Relaxed structures from a DFT study of a Si dangling bond (backed by three C) near the interface of SiO2 on the polar faces of 4H-SiC

They can include metastable forms and reference structures, such as a clean host or a free molecule. Learned potentials proposed many of the starting structures, and made any amorphous part.

A reaction's end (C91ClH9O64Si120), relaxed in r2SCAN:
285
Lattice="11.0972 0 0 -0.4268 11.089 0 -0.8096 0.6209 25.9901" pbc="T T T"
C 4.06 4.632 0.508
C 4.929 1.632 0.641
C 3.168 7.623 0.624
C 7.957 1.04 0.727
C 0.968 5.3 0.719
C 6.154 6.862 0.695
C 8.273 9.025 0.696
C 2.313 10.559 0.748
C 10.847 0.11 0.753
C 1.882 2.381 0.75
C 10.01 3.05 0.775
C 7.028 3.888 0.771
C 9.179 6.065 0.807
C 0.179 8.287 0.794
C 5.299 9.813 0.775
Si 3.622 2.894 1.229
Si 2.75 5.851 1.165
Si 6.591 2.173 1.341
Si 5.736 5.129 1.292
Si 7.849 7.32 1.346
Si 4.873 8.084 1.327
Si 1.891 8.817 1.335
Si 7.029 10.319 1.26
Si 1.454 0.659 1.37
Si 0.601 3.577 1.374
Si 8.733 4.315 1.381
Si -0.23 6.584 1.427
Si 9.979 9.498 1.369
Si 4.029 11.04 1.354
Si 9.629 1.363 1.484
C 2.743 5.841 3.119
C 6.587 2.149 3.228
C 3.612 2.895 3.156
C 5.722 5.109 3.19
C 7.869 7.317 3.228
C 4.871 8.07 3.21
C 1.897 8.803 3.224
C 7.027 10.31 3.182
C 4.027 11.034 3.233
C 1.461 0.666 3.251
C 9.595 1.386 3.32
C 0.612 3.607 3.253
C 8.729 4.354 3.254
C -0.229 6.57 3.28
C 9.993 9.519 3.251
Si 3.177 1.176 3.85
Si 5.302 3.384 3.836
Si 2.333 4.123 3.814
Si 7.431 5.592 3.848
Si 4.441 6.339 3.817
Si 1.489 7.07 3.844
Si 6.584 8.569 3.829
Si 6.163 0.426 3.853
Si 0.203 1.893 3.912
Si 8.291 2.63 3.881
Si 10.438 4.841 3.884
Si 9.574 7.802 3.881
Si 3.598 9.305 3.857
Si 0.611 10.025 3.872
Si 8.718 10.749 3.889
C 6.159 0.414 5.746
C 5.302 3.377 5.737
C 2.333 4.123 5.728
C 7.431 5.593 5.739
C 4.443 6.341 5.721
C 1.483 7.072 5.741
C 6.579 8.563 5.728
C 3.173 1.171 5.754
C 0.191 1.895 5.788
C 8.287 2.628 5.762
C 10.433 4.847 5.763
C 9.574 7.806 5.763
C 3.596 9.302 5.752
C 0.611 10.028 5.768
C 8.713 10.753 5.771
Si 1.471 0.667 6.4
Si 9.569 1.393 6.381
Si 6.575 2.135 6.371
Si 3.602 2.891 6.382
Si 0.629 3.626 6.377
Si 8.717 4.357 6.366
Si 5.718 5.108 6.354
Si 2.751 5.842 6.377
Si -0.227 6.577 6.366
Si 7.853 7.326 6.355
Si 4.872 8.065 6.364
Si 1.896 8.797 6.384
Si 9.999 9.53 6.393
Si 7.004 10.276 6.389
Si 4.025 11.024 6.386
C 8.718 4.355 8.242
C 5.711 5.109 8.238
C -0.227 6.582 8.244
C 7.847 7.333 8.23
C 1.467 0.67 8.291
C 9.566 1.391 8.254
C 6.568 2.124 8.254
C 3.6 2.885 8.284
C 0.632 3.627 8.256
C 2.745 5.842 8.275
C 4.87 8.064 8.259
C 1.893 8.797 8.276
C 9.998 9.536 8.277
C 7 10.279 8.28
C 4.02 11.02 8.284
Si 6.979 3.856 8.833
Si 9.144 6.113 8.819
Si 7.862 0.917 8.911
Si 4.869 1.65 8.938
Si 1.896 2.401 8.926
Si 10.027 3.106 8.851
Si 4.017 4.609 8.917
Si 1.039 5.346 8.909
Si 6.147 6.83 8.88
Si 3.172 7.565 8.915
Si 0.183 8.303 8.899
Si 8.282 9.046 8.899
Si 5.294 9.783 8.919
Si 2.318 10.521 8.918
Si -0.677 11.266 8.908
C 10.039 3.096 10.714
C 6.967 3.845 10.683
C 9.135 6.118 10.665
C 7.867 0.92 10.819
C 1.893 2.411 10.835
C 4.015 4.612 10.829
C 1.032 5.345 10.821
C 6.142 6.826 10.771
C 3.171 7.567 10.823
C 0.174 8.298 10.789
C 8.279 9.045 10.794
C 5.293 9.78 10.824
C 2.311 10.522 10.812
C -0.682 11.275 10.801
C 4.865 1.647 10.867
Si 8.714 4.353 11.102
Si 1.456 0.677 11.418
Si 6.594 2.157 11.447
Si 5.753 5.09 11.385
Si -0.288 6.562 11.381
Si 7.852 7.299 11.379
Si 1.876 8.797 11.427
Si 9.995 9.545 11.403
Si 7.003 10.28 11.439
Si 9.573 1.427 11.457
Si 3.587 2.9 11.506
Si 0.591 3.625 11.469
Si 2.74 5.848 11.466
Si 4.882 8.053 11.461
Si 4.009 10.994 11.487
C 8.721 4.338 12.826
C 1.463 0.68 13.274
C 5.796 5.072 13.259
C -0.329 6.54 13.272
C 7.854 7.271 13.267
C 1.852 8.789 13.316
C 9.994 9.563 13.277
C 7.001 10.281 13.324
C 9.573 1.456 13.439
C 6.613 2.164 13.372
C 0.556 3.636 13.434
C 2.749 5.87 13.396
C 4.894 8.04 13.398
C 4.006 10.971 13.414
C 3.576 2.92 13.467
Si 7.612 5.439 13.794
Si 9.535 7.822 13.836
Si 8.34 2.881 13.886
Si 10.173 4.799 13.857
Si 4.544 6.285 13.942
Si 1.361 7.073 13.877
Si 0.595 10.054 13.905
Si 8.704 10.784 13.937
Si 6.157 0.425 13.98
Si 3.155 1.145 13.969
Si 0.215 1.88 14.01
Si 5.351 3.399 13.951
Si 6.62 8.533 13.96
Si 3.546 9.197 14.046
Si 2.247 4.191 14.078
C 8.698 4.418 15.15
O 9.34 7.941 15.448
O 0.654 10.247 15.545
O 6.065 0.442 15.602
O 2.963 1.038 15.6
O 5.598 3.579 15.573
O 4.821 6.092 15.56
O 6.873 8.62 15.603
O 3.357 8.872 15.649
O 8.68 10.542 15.572
O 0.435 1.684 15.671
O 2.08 4.473 15.7
Cl 0.79 7.218 15.851
Si 8.377 9.039 16.137
Si 1.539 0.566 16.24
H 8.677 4.461 16.236
Si 5.238 4.839 16.523
H 10.412 1.777 17.096
Si 6.26 0.782 17.16
Si 2.53 5.076 17.156
Si 3.199 8.229 17.156
O 7.466 1.847 17.3
O 2.858 6.647 17.329
O 3.964 4.359 17.398
O 6.301 5.26 17.663
O 4.692 8.31 17.738
O 8.733 8.961 17.688
O 1.685 0.429 17.833
O 4.916 1.455 17.785
O 6.209 10.483 17.924
O 10.03 1.553 17.957
O 2.22 9.152 18.058
O 1.576 4.527 18.344
Si 8.618 2.167 18.39
O 8.73 3.786 18.553
O 8.941 6.481 18.709
Si 5.67 9.143 18.671
H -0.2 6.679 18.814
Si 1.533 10.327 18.936
Si 8.421 8.011 18.953
O 0.52 7.26 19.075
O 6.821 8.099 19.117
Si 4.588 2.213 19.186
Si 5.881 5.041 19.257
O 3.02 2.565 19.363
O 5.514 3.486 19.465
Si 8.684 5.084 19.515
Si 1.907 3.674 19.69
H 4.815 5.94 19.687
O 0.108 10.102 19.656
O 8.168 1.443 19.769
H 0.785 6.94 19.945
O 4.907 9.587 20.006
O 0.526 3.003 20.214
O 7.214 5.259 20.16
O 2.543 10.675 20.183
O 5.015 1.171 20.337
O 9.099 8.616 20.268
O 9.807 4.893 20.66
Si 4.086 10.775 20.697
Si -0.954 9.721 20.803
O 2.435 4.641 20.916
Si 8.676 1.161 21.274
Si -0.523 3.609 21.304
O 9.282 10.999 21.318
O 9.502 2.491 21.723
O 1.061 6.687 21.783
O -0.188 9.036 22.063
O 7.362 0.919 22.212
Si 1.652 5.227 22.213
O 4.524 10.66 22.254
O 0.397 4.215 22.519
Si 0.195 7.651 22.77
Si 5.633 11.526 23.076
O 9.961 6.812 23.201
O 2.519 5.51 23.543
O 5.231 1.58 23.831
O 8.83 4.465 24.091
O 1.139 7.915 24.06
O 4.109 3.702 24.223
O 9.761 2.033 24.309
O 5.081 5.99 24.312
O 3.933 8.179 24.265
O 6.673 8.251 24.273
O 2.384 10.114 24.329
O 8.714 10.369 24.329
O 6.169 10.665 24.322
O -0.001 11.243 24.323
O 2.626 1.582 24.357
Si 9.584 5.883 24.465
Si 3.684 5.175 24.622
Si 4.078 2.204 24.746
Si 5.32 7.515 24.817
Si 2.442 8.562 24.768
Si 7.319 9.67 24.835
Si 1.498 11.32 24.896
Si 9.631 11.626 24.878
Si 8.795 3.125 25.037
O 7.442 2.145 25.319
O -0.1 5.667 25.278
O 8.541 6.767 25.347
H 0.992 3.013 25.645
H 6.249 4.497 25.666
H -0.652 8.862 25.689
H 4.455 10.444 25.672

A reaction's end (C91ClH9O64Si120), relaxed in r2SCAN:
285
Lattice="11.0972 0 0 -0.4268 11.089 0 -0.8096 0.6209 25.9901" pbc="T T T"
C 4.059 4.63 0.526
C 4.926 1.629 0.649
C 3.163 7.622 0.634
C 7.952 1.039 0.74
C 0.964 5.299 0.731
C 6.151 6.861 0.709
C 8.269 9.024 0.71
C 10.843 0.109 0.767
C 1.879 2.38 0.762
C 10.005 3.049 0.788
C 7.025 3.888 0.785
C 9.176 6.065 0.816
C 0.175 8.287 0.806
C 5.294 9.812 0.788
C 2.309 10.558 0.76
Si 3.619 2.893 1.24
Si 2.746 5.85 1.176
Si 5.733 5.128 1.307
Si 4.869 8.082 1.339
Si 1.887 8.816 1.345
Si 7.024 10.319 1.272
Si 1.451 0.659 1.381
Si 6.587 2.173 1.353
Si 0.597 3.576 1.385
Si 8.73 4.316 1.393
Si -0.233 6.583 1.438
Si 7.846 7.319 1.358
Si 9.975 9.497 1.381
Si 4.025 11.04 1.364
Si 9.624 1.362 1.497
C 2.739 5.842 3.132
C 6.583 2.15 3.24
C 3.609 2.896 3.169
C 5.719 5.111 3.205
C 7.865 7.317 3.24
C 4.867 8.07 3.223
C 1.893 8.804 3.235
C 7.023 10.31 3.195
C 4.023 11.034 3.245
C 1.457 0.667 3.263
C 9.591 1.387 3.333
C 0.607 3.608 3.265
C 8.725 4.356 3.267
C -0.233 6.571 3.292
C 9.989 9.52 3.264
Si 5.298 3.385 3.848
Si 2.328 4.124 3.825
Si 4.436 6.339 3.83
Si 6.58 8.57 3.84
Si 6.159 0.428 3.863
Si 3.173 1.177 3.861
Si 0.198 1.895 3.923
Si 8.287 2.632 3.893
Si 10.434 4.843 3.896
Si 7.427 5.593 3.862
Si 1.485 7.071 3.855
Si 9.571 7.803 3.893
Si 3.594 9.305 3.868
Si 0.607 10.025 3.883
Si 8.714 10.75 3.901
C 2.328 4.126 5.74
C 4.438 6.342 5.736
C 6.575 8.565 5.741
C 6.156 0.417 5.757
C 3.17 1.173 5.764
C 0.186 1.899 5.799
C 8.283 2.632 5.774
C 5.298 3.38 5.75
C 10.428 4.85 5.776
C 7.427 5.595 5.754
C 1.478 7.074 5.753
C 9.57 7.807 5.777
C 3.592 9.303 5.763
C 0.607 10.03 5.78
C 8.71 10.756 5.783
Si 1.466 0.671 6.408
Si 9.564 1.397 6.392
Si 6.571 2.139 6.383
Si 3.597 2.894 6.393
Si 0.624 3.631 6.389
Si 8.713 4.361 6.381
Si 5.713 5.11 6.369
Si 2.746 5.844 6.389
Si -0.231 6.578 6.38
Si 7.85 7.327 6.369
Si 4.869 8.067 6.376
Si 1.892 8.799 6.395
Si 9.996 9.532 6.404
Si 7 10.278 6.399
Si 4.022 11.026 6.392
C 7.844 7.334 8.245
C 1.461 0.676 8.298
C 9.56 1.397 8.265
C 6.565 2.131 8.266
C 3.594 2.891 8.295
C 0.625 3.634 8.269
C 8.714 4.361 8.259
C 5.707 5.113 8.255
C 2.738 5.845 8.29
C -0.23 6.584 8.259
C 4.868 8.066 8.272
C 1.889 8.8 8.288
C 9.993 9.539 8.289
C 6.997 10.283 8.291
C 4.018 11.023 8.288
Si 9.143 6.117 8.839
Si 7.857 0.921 8.922
Si 4.865 1.655 8.941
Si 1.888 2.409 8.937
Si 10.022 3.112 8.867
Si 6.976 3.862 8.851
Si 4.011 4.615 8.931
Si 1.033 5.35 8.929
Si 6.145 6.833 8.896
Si 3.171 7.567 8.924
Si 0.178 8.303 8.911
Si 8.277 9.048 8.909
Si 5.291 9.786 8.927
Si 2.314 10.53 8.917
Si -0.683 11.271 8.914
C 10.033 3.101 10.729
C 6.965 3.854 10.702
C 9.138 6.126 10.688
C 7.859 0.926 10.832
C 1.88 2.422 10.845
C 4.006 4.619 10.844
C 1.026 5.349 10.849
C 6.142 6.831 10.792
C 3.172 7.571 10.834
C 0.172 8.299 10.804
C 8.272 9.047 10.804
C 5.29 9.784 10.833
C 2.308 10.536 10.806
C -0.689 11.281 10.805
C 4.859 1.652 10.862
Si 8.716 4.362 11.132
Si 1.449 0.688 11.41
Si 5.743 5.095 11.402
Si -0.289 6.562 11.422
Si 7.854 7.301 11.402
Si 1.882 8.812 11.408
Si 9.988 9.55 11.398
Si 7 10.284 11.449
Si 9.565 1.433 11.467
Si 6.582 2.165 11.454
Si 3.582 2.9 11.503
Si 0.575 3.632 11.505
Si 2.734 5.855 11.489
Si 4.883 8.06 11.476
Si 4.006 11.002 11.483
C 8.745 4.355 12.851
C 1.454 0.696 13.271
C 5.775 5.078 13.272
C -0.319 6.544 13.333
C 7.862 7.271 13.299
C 1.868 8.822 13.284
C 9.987 9.572 13.269
C 6.999 10.283 13.337
C 9.559 1.462 13.447
C 6.589 2.171 13.374
C 3.57 2.913 13.443
C 2.735 5.889 13.443
C 4.9 8.051 13.419
C 4.005 10.98 13.408
C 0.543 3.641 13.484
Si 7.59 5.421 13.806
Si 0.59 10.076 13.839
Si 8.307 2.885 13.88
Si 1.368 7.133 13.855
Si 9.546 7.829 13.85
Si 8.7 10.793 13.944
Si 6.152 0.432 13.976
Si 3.151 1.149 13.96
Si 0.199 1.883 14.022
Si 5.325 3.407 13.969
Si 10.151 4.8 14.001
Si 4.544 6.299 13.973
Si 6.635 8.534 13.98
Si 3.558 9.217 14.046
Si 2.261 4.169 14.085
C 8.546 4.354 15.156
O 1.021 7.579 15.491
O 9.472 7.99 15.477
O 0.674 10.168 15.521
O 6.059 0.428 15.596
O 2.954 0.995 15.591
O 5.486 3.594 15.6
O 4.836 6.142 15.591
O 6.939 8.593 15.619
O 8.701 10.545 15.58
O 0.419 1.606 15.677
O 2.301 4.3 15.71
H 0.831 8.532 15.719
O 3.354 8.907 15.665
H 0.448 6.853 16.041
Si 1.54 0.52 16.234
H 8.476 4.372 16.238
Si 8.432 9.04 16.155
Cl -0.182 5.392 16.521
Si 5.213 4.875 16.56
H 10.435 1.759 17.148
Si 3.143 8.174 17.13
Si 6.246 0.737 17.159
Si 2.45 5.033 17.171
O 2.59 6.653 17.155
O 7.479 1.765 17.322
O 3.967 4.529 17.523
O 6.343 5.229 17.663
O 8.766 8.964 17.71
O 4.912 1.442 17.77
O 4.597 8.184 17.8
O 1.258 11.444 17.824
O 6.115 10.399 17.889
O 10.04 1.501 17.992
O 2.093 9.03 18.041
Si 8.626 2.134 18.404
O 8.748 3.752 18.53
O 1.647 4.485 18.464
O 8.999 6.483 18.733
Si 5.633 9.052 18.66
Si 1.529 10.267 18.939
Si 8.43 7.979 18.952
O 6.821 8.036 19.05
Si 4.638 2.171 19.198
Si 5.943 4.999 19.263
O 3.078 2.506 19.431
O 5.575 3.437 19.464
Si 8.757 5.061 19.488
H 4.893 5.894 19.738
O 0.117 9.99 19.663
O 8.168 1.427 19.79
Si 1.976 3.62 19.786
O 4.926 9.492 20.029
O 7.286 5.215 20.148
O 2.583 10.612 20.139
O 5.088 1.086 20.3
O 0.601 2.924 20.301
O 9.075 8.604 20.28
O 9.875 4.839 20.629
Si 4.122 10.712 20.687
Si -0.97 9.694 20.826
O 2.494 4.584 21.012
Si 8.682 1.153 21.291
Si -0.486 3.574 21.328
O 9.297 10.994 21.319
O 9.516 2.474 21.744
O 1.068 6.673 21.782
O -0.203 9.018 22.083
O 7.37 0.9 22.23
Si 1.655 5.226 22.244
O 4.533 10.633 22.253
O 0.399 4.211 22.554
Si 0.202 7.625 22.767
Si 5.63 11.513 23.082
O 9.962 6.795 23.205
O 2.504 5.521 23.589
O 5.215 1.57 23.822
O 8.819 4.463 24.107
O 1.134 7.912 24.066
O 4.109 3.701 24.235
O 9.754 2.032 24.326
O 5.078 5.988 24.329
O 3.931 8.181 24.278
O 6.669 8.25 24.286
O 2.379 10.112 24.34
O 8.707 10.371 24.341
O 6.159 10.663 24.339
O -0.006 11.243 24.336
O 2.62 1.581 24.369
Si 9.582 5.878 24.475
Si 3.681 5.173 24.642
Si 4.075 2.201 24.751
Si 5.315 7.514 24.831
Si 2.435 8.557 24.775
Si 7.313 9.669 24.848
Si 1.494 11.319 24.907
Si 9.626 11.626 24.892
Si 8.787 3.124 25.051
O 7.431 2.146 25.332
O -0.105 5.662 25.293
O 8.542 6.769 25.357
H 0.988 3.013 25.657
H 6.245 4.499 25.68
H -0.656 8.861 25.701
H 4.45 10.442 25.685

A reaction's end (C91ClH7O63Si120), relaxed in r2SCAN:
282
Lattice="11.0972 0 0 -0.4268 11.089 0 -0.8096 0.6209 25.9901" pbc="T T T"
C 4.057 4.636 0.504
C 4.927 1.635 0.639
C 3.165 7.624 0.624
C 7.955 1.042 0.728
C 1.88 2.381 0.75
C 0.966 5.301 0.72
C 6.153 6.863 0.695
C 8.272 9.026 0.697
C 2.312 10.56 0.749
C 10.845 0.111 0.755
C 10.008 3.051 0.777
C 7.026 3.889 0.771
C 9.177 6.066 0.806
C 0.177 8.288 0.795
C 5.297 9.815 0.774
Si 3.62 2.897 1.226
Si 2.747 5.852 1.164
Si 6.589 2.174 1.34
Si 5.733 5.13 1.289
Si 7.848 7.321 1.345
Si 4.871 8.085 1.326
Si 1.889 8.818 1.334
Si 7.027 10.321 1.26
Si 1.453 0.66 1.37
Si 0.599 3.578 1.374
Si 8.731 4.316 1.381
Si -0.232 6.584 1.427
Si 9.978 9.499 1.369
Si 4.027 11.042 1.352
Si 9.627 1.364 1.486
C 2.741 5.841 3.12
C 6.585 2.149 3.228
C 3.611 2.896 3.155
C 5.72 5.11 3.189
C 7.867 7.317 3.228
C 4.869 8.07 3.21
C 1.896 8.804 3.224
C 7.025 10.31 3.183
C 4.025 11.034 3.233
C 1.46 0.667 3.251
C 9.593 1.386 3.321
C 0.61 3.607 3.254
C 8.727 4.354 3.255
C -0.231 6.57 3.281
C 9.992 9.52 3.252
Si 3.175 1.177 3.849
Si 5.3 3.384 3.835
Si 2.331 4.123 3.814
Si 7.429 5.592 3.847
Si 4.439 6.339 3.816
Si 1.487 7.071 3.844
Si 6.582 8.57 3.829
Si 6.161 0.427 3.853
Si 0.201 1.893 3.913
Si 8.289 2.63 3.882
Si 10.436 4.842 3.884
Si 9.573 7.803 3.881
Si 3.597 9.305 3.857
Si 0.61 10.025 3.873
Si 8.716 10.749 3.89
C 6.157 0.414 5.747
C 5.3 3.377 5.737
C 2.331 4.123 5.729
C 7.429 5.593 5.74
C 4.441 6.341 5.722
C 1.481 7.072 5.742
C 6.577 8.563 5.729
C 3.172 1.17 5.754
C 0.19 1.894 5.789
C 8.285 2.628 5.763
C 10.431 4.847 5.763
C 9.572 7.805 5.764
C 3.594 9.302 5.753
C 0.61 10.028 5.769
C 8.711 10.753 5.772
Si 1.47 0.666 6.4
Si 9.567 1.393 6.381
Si 6.573 2.134 6.372
Si 3.6 2.89 6.383
Si 0.628 3.626 6.377
Si 8.715 4.357 6.366
Si 5.716 5.107 6.355
Si 2.75 5.842 6.377
Si -0.229 6.576 6.367
Si 7.851 7.325 6.355
Si 4.87 8.065 6.364
Si 1.895 8.796 6.385
Si 9.998 9.53 6.393
Si 7.002 10.275 6.389
Si 4.024 11.023 6.386
C 8.716 4.354 8.243
C 5.709 5.108 8.239
C -0.229 6.581 8.245
C 7.844 7.332 8.23
C 1.466 0.668 8.293
C 9.564 1.391 8.254
C 6.566 2.124 8.255
C 3.598 2.884 8.285
C 0.63 3.626 8.257
C 2.743 5.841 8.277
C 4.868 8.063 8.261
C 1.891 8.796 8.277
C 9.996 9.535 8.278
C 6.998 10.278 8.281
C 4.019 11.018 8.285
Si 6.976 3.855 8.833
Si 9.142 6.112 8.819
Si 7.861 0.916 8.911
Si 4.867 1.648 8.939
Si 1.895 2.4 8.927
Si 10.025 3.105 8.851
Si 4.015 4.608 8.918
Si 1.037 5.344 8.909
Si 6.145 6.829 8.881
Si 3.17 7.564 8.916
Si 0.181 8.302 8.899
Si 8.28 9.045 8.899
Si 5.292 9.781 8.92
Si 2.316 10.52 8.92
Si -0.679 11.265 8.908
C 10.037 3.095 10.715
C 6.965 3.844 10.684
C 9.132 6.117 10.665
C 7.865 0.919 10.82
C 1.891 2.408 10.836
C 4.013 4.609 10.831
C 1.03 5.343 10.822
C 6.139 6.826 10.774
C 3.169 7.565 10.826
C 0.173 8.297 10.79
C 8.277 9.044 10.794
C 5.29 9.778 10.826
C 2.309 10.519 10.815
C -0.684 11.274 10.802
C 4.863 1.645 10.869
Si 8.712 4.352 11.102
Si 1.455 0.674 11.42
Si 6.592 2.156 11.446
Si 5.751 5.089 11.386
Si -0.291 6.561 11.38
Si 7.849 7.298 11.38
Si 1.874 8.794 11.43
Si 9.993 9.544 11.401
Si 7.002 10.278 11.44
Si 9.572 1.426 11.457
Si 3.585 2.897 11.506
Si 0.589 3.623 11.47
Si 2.738 5.845 11.467
Si 4.879 8.052 11.466
Si 4.007 10.991 11.49
C 8.719 4.337 12.826
C 1.461 0.677 13.277
C 5.793 5.071 13.261
C -0.333 6.539 13.27
C 7.851 7.271 13.269
C 1.85 8.784 13.321
C 9.992 9.562 13.275
C 6.999 10.279 13.325
C 9.572 1.456 13.439
C 6.612 2.163 13.37
C 0.555 3.633 13.438
C 2.746 5.865 13.398
C 4.891 8.039 13.407
C 4.005 10.967 13.419
C 3.575 2.915 13.468
Si 7.611 5.438 13.796
Si 9.532 7.822 13.835
Si 8.338 2.88 13.887
Si 5.35 3.397 13.95
Si 10.171 4.798 13.858
Si 4.541 6.282 13.944
Si 1.357 7.066 13.876
Si 0.591 10.049 13.904
Si 8.703 10.785 13.934
Si 6.157 0.425 13.981
Si 3.154 1.141 13.972
Si 0.214 1.876 14.014
Si 6.62 8.532 13.966
Si 2.247 4.186 14.079
Si 3.541 9.193 14.056
C 8.696 4.417 15.15
O 9.343 7.947 15.447
O 0.652 10.234 15.545
O 6.071 0.449 15.603
O 2.963 1.028 15.605
O 5.596 3.576 15.571
O 4.81 6.089 15.564
O 6.878 8.623 15.609
O 8.682 10.549 15.569
O 0.437 1.672 15.677
O 2.09 4.458 15.704
O 3.339 8.871 15.664
Cl 0.779 7.185 15.852
Si 8.384 9.047 16.138
Si 1.54 0.552 16.24
H 8.676 4.462 16.236
Si 5.242 4.836 16.521
H 10.425 1.758 17.112
Si 6.279 0.79 17.158
Si 2.535 5.06 17.16
Si 3.184 8.216 17.165
O 7.485 1.856 17.294
O 2.846 6.636 17.349
O 3.973 4.356 17.403
O 6.317 5.261 17.645
O 8.76 8.983 17.686
O 4.937 1.458 17.792
O 4.662 8.345 17.766
O 1.274 11.479 17.834
O 6.231 10.486 17.912
O 10.039 1.531 17.97
O 2.133 9.05 18.087
Si 8.636 2.183 18.385
O 1.576 4.543 18.354
O 8.78 3.802 18.514
O 9.012 6.502 18.684
Si 5.693 9.151 18.669
Si 8.448 8.005 18.933
Si 1.541 10.297 18.942
O 6.842 8.089 19.075
Si 4.607 2.229 19.187
Si 5.928 5.048 19.247
O 3.039 2.583 19.354
O 5.547 3.494 19.46
Si 8.752 5.104 19.477
Si 1.923 3.687 19.699
H 4.866 5.947 19.689
O 0.128 10.023 19.668
O 8.165 1.488 19.773
O 4.972 9.609 20.022
O 7.275 5.27 20.12
O 0.555 2.993 20.226
O 2.579 10.651 20.156
O 5.019 1.186 20.344
O 9.118 8.598 20.262
O 9.84 4.887 20.645
Si 4.114 10.782 20.696
Si -0.963 9.716 20.818
O 2.454 4.658 20.914
Si 8.68 1.183 21.271
Si -0.499 3.613 21.306
O 9.275 11.008 21.285
O 9.529 2.493 21.73
O 1.052 6.714 21.759
O -0.216 9.054 22.096
O 7.37 0.932 22.214
Si 1.654 5.267 22.192
O 4.529 10.674 22.259
O 0.416 4.234 22.516
Si 0.192 7.652 22.762
Si 5.64 11.54 23.079
O 9.959 6.809 23.198
O 2.527 5.543 23.527
O 5.237 1.597 23.832
O 8.828 4.466 24.093
O 1.131 7.916 24.06
O 4.086 3.707 24.216
O 9.761 2.035 24.313
O 5.084 5.989 24.314
O 3.93 8.178 24.267
O 6.669 8.257 24.272
O 2.383 10.112 24.329
O 8.713 10.372 24.328
O 6.171 10.675 24.324
O -0.001 11.247 24.325
O 2.629 1.577 24.355
Si 9.584 5.884 24.464
Si 3.676 5.185 24.612
Si 4.075 2.211 24.743
Si 5.318 7.516 24.817
Si 2.437 8.558 24.766
Si 7.318 9.674 24.835
Si 1.498 11.319 24.895
Si 9.631 11.628 24.88
Si 8.794 3.127 25.039
O 7.442 2.147 25.321
O -0.102 5.666 25.28
O 8.54 6.769 25.347
H 0.989 3.014 25.644
H 6.248 4.498 25.666
H -0.653 8.863 25.69
H 4.453 10.445 25.672
